Relaxed crystal structures

Ag4Ge (I4/m), relaxed in r2SCAN:
{"group": "I4/m", "cell": {"a": 6.392, "c": 4.24}, "sites": [["Ag", "8h", 0.1973, 0.3922, 0], ["Ge", "2a", 0, 0, 0]]}

Ag4Si (I4/m), relaxed in r2SCAN:
{"group": "I4/m", "cell": {"a": 6.267, "c": 4.275}, "sites": [["Ag", "8h", 0.1965, 0.3849, 0], ["Si", "2a", 0, 0, 0]]}

Cu4Sn (I4/m), relaxed in r2SCAN:
{"group": "I4/m", "cell": {"a": 5.984, "c": 3.764}, "sites": [["Cu", "8h", 0.1892, 0.4031, 0], ["Sn", "2a", 0, 0, 0]]}

Cu4Si (I4/m), relaxed in r2SCAN:
{"group": "I4/m", "cell": {"a": 5.626, "c": 3.653}, "sites": [["Cu", "8h", 0.1988, 0.3922, 0], ["Si", "2a", 0, 0, 0]]}
